Relaxed structures: Cmc21 Bi2GeO5(110) on I-42d MgSiAs2(110)

2 cells of Bi2GeO5(110) on 2 of MgSiAs2(110), with [1-10] along [1-10]; the film is strained by +0.5% and −0.4% in the plane and +0.1% along its normal. The learned potential PET-MAD placed the film on the substrate, for up to three pairs of terminations. DFT then relaxed up to 6 Å on each side of the interface, with the rest of the substrate held and the rest of the film rigid, and the same atoms of each slab alone.

The strained slab of Cmc21 Bi2GeO5(110) alone (32 Bi, 16 Ge and 80 O atoms), relaxed in r2SCAN+rVV10:
128
Lattice="5.1411 6.5733 0 -8.4044 6.5733 0 0 0 33.6" pbc="T T F"
Bi -0.328 3.101 6.64
Bi -4.531 6.388 6.64
O -0.077 1.01 7.012
O -4.279 4.296 7.012
O 1.566 3.616 7.24
O -2.636 6.903 7.24
O -0.732 4.324 8.262
O 3.59 5.264 8.313
Ge 4.8 6.47 8.32
O -4.935 7.611 8.262
O -0.613 8.551 8.312
Ge 0.598 9.757 8.32
Bi 1.303 5.412 8.453
Bi -2.899 8.699 8.453
O -2.976 2.363 8.628
O -7.178 5.649 8.627
O -0.629 0.986 9.725
O -4.831 4.273 9.724
Bi -2.243 5.288 9.703
Bi -6.446 8.574 9.703
Ge -2.072 1.943 10.123
Ge -6.275 5.23 10.123
O 1.67 4.332 10.236
O -2.532 7.619 10.236
O -0.372 6.021 10.418
O -4.574 9.308 10.419
O -1.584 3.444 10.824
O -5.787 6.73 10.824
O 2.103 7.519 11.152
O -2.1 10.806 11.152
Bi -0.254 8.114 11.28
Bi -4.456 11.401 11.28
O 1.296 2.289 12.011
Bi 0.33 4.547 11.983
O -2.906 5.575 12.011
Bi -3.872 7.833 11.983
O 2.336 5.124 12.843
O -1.867 8.41 12.843
O 4.733 6.526 13.008
O 0.259 6.799 12.957
O 0.531 9.812 13.008
O -3.944 10.086 12.957
Ge 0.836 1.138 13.231
Ge -3.366 4.424 13.231
Bi 2.371 7.157 13.642
Bi -1.831 10.444 13.642
O -1.903 3.521 13.737
O -6.105 6.808 13.737
O 0.394 2.133 14.663
O -3.808 5.42 14.663
Bi -1.158 6.952 14.771
Bi -5.36 10.238 14.771
Ge -0.842 3.324 15.177
Ge -5.044 6.61 15.177
O -0.046 4.842 15.429
O -4.248 8.129 15.429
O 2.862 5.817 15.451
O -1.34 9.104 15.451
O 0.788 7.491 15.565
O -3.414 10.778 15.565
O -1.776 2.545 16.411
O -5.978 5.832 16.411
Bi 0.895 9.597 16.507
Bi -3.307 12.883 16.507
Bi 1.443 5.95 17.088
Bi -2.759 9.237 17.088
O 2.432 3.677 17.167
O -1.77 6.964 17.167
O 3.457 6.558 18.027
O -0.745 9.844 18.027
O 1.38 8.233 18.14
O -2.822 11.52 18.14
O 0.714 1.387 18.192
O -3.489 4.673 18.192
Ge 1.958 2.572 18.415
Ge -2.244 5.859 18.415
Bi -1.648 2.018 18.826
Bi -5.851 5.305 18.826
O -0.782 4.955 18.921
O -4.984 8.242 18.921
O 1.516 3.567 19.847
O -2.686 6.854 19.847
Bi -0.036 8.386 19.955
Bi -4.238 11.672 19.955
Ge 0.28 4.758 20.36
Ge -3.923 8.044 20.36
O 1.076 6.276 20.613
O 3.984 7.251 20.636
O -3.126 9.563 20.613
O -0.218 10.538 20.636
O 1.91 8.925 20.749
O -2.292 12.212 20.749
O -0.654 3.979 21.595
Bi -3.128 4.432 21.629
O -4.856 7.266 21.595
Bi -7.33 7.719 21.629
Bi 2.609 7.42 22.317
Bi -1.593 10.706 22.317
O 3.727 5.28 22.437
O -0.475 8.567 22.437
O 1.71 3.226 22.799
O -2.493 6.513 22.799
O -0.524 1.455 23.176
O -4.726 4.742 23.176
O -2.58 3.178 23.377
O -6.782 6.464 23.377
Ge 3.035 4.092 23.482
Ge -1.167 7.379 23.482
Bi -0.254 3.451 23.895
O 0.124 6.223 23.874
Bi -4.456 6.738 23.895
O -4.079 9.509 23.874
O 2.412 4.862 24.978
O -1.79 8.149 24.978
Bi -3.71 3.263 25.178
Bi -7.913 6.55 25.178
Ge 1.242 6.187 25.286
O 2.125 7.649 25.308
Ge -2.96 9.474 25.286
O -2.077 10.935 25.308
O 1.021 2.204 25.358
O -3.181 5.491 25.358
O -1.92 3.441 26.405
O -6.122 6.728 26.405
O 0.216 5.653 26.584
O -3.986 8.94 26.584
Bi -1.873 5.419 26.973
Bi -6.075 8.706 26.973
